Relaxed surfaces of MgBe4Se5 (P21)

Miller indices refer to the conventional cell with roughly a = 6.5 Å, b = 6.2 Å, c = 9.9 Å, beta = 109.1°. A slab's termination, or an adsorbate's site, needn't be the most stable one. Unless it was free, the lattice is the bulk crystal's, which may come from another functional.

A (001) slab (16 Be, 4 Mg and 20 Se atoms), relaxed in r2SCAN+rVV10:
40
Lattice="6.1349 0 0 0 6.4767 0 0 0 31.6432" pbc="T T F"
Se 3.928 4.256 6.993
Se 0.841 2.181 7.307
Be 2.912 2.551 7.758
Be 5.904 3.992 7.781
Be 0.039 1.194 9.127
Mg 3.131 5.386 9.114
Se 3.92 1.318 9.243
Se 0.564 5.442 9.254
Se 0.847 2.228 10.936
Be 3.075 2.191 11.138
Be 0.009 4.279 11.151
Se 3.907 4.255 11.3
Se 3.626 1.033 12.98
Mg 0.035 1.06 13.022
Se 0.846 5.141 13.038
Be 3.08 5.31 13.077
Be 3.087 2.16 14.856
Be 0.032 4.291 14.947
Se 3.894 4.271 14.912
Se 0.859 2.234 15.104
Se 3.927 0.986 16.539
Se 0.826 5.426 16.731
Be 3.099 5.405 16.696
Be 0.02 1.06 16.787
Mg 3.102 2.16 18.621
Be 0.012 4.386 18.567
Se 3.913 4.556 18.605
Se 0.559 2.187 18.663
Se 0.839 5.442 20.343
Be 0.008 1.028 20.505
Be 3.076 5.417 20.492
Se 3.915 0.991 20.707
Se 0.852 1.901 22.4
Se 3.631 4.254 22.389
Be 3.106 2.026 22.516
Mg 0.063 4.31 22.53
Be 5.979 0.669 23.885
Be 2.837 5.704 23.862
Se 3.909 1.039 24.336
Se 0.86 5.441 24.651
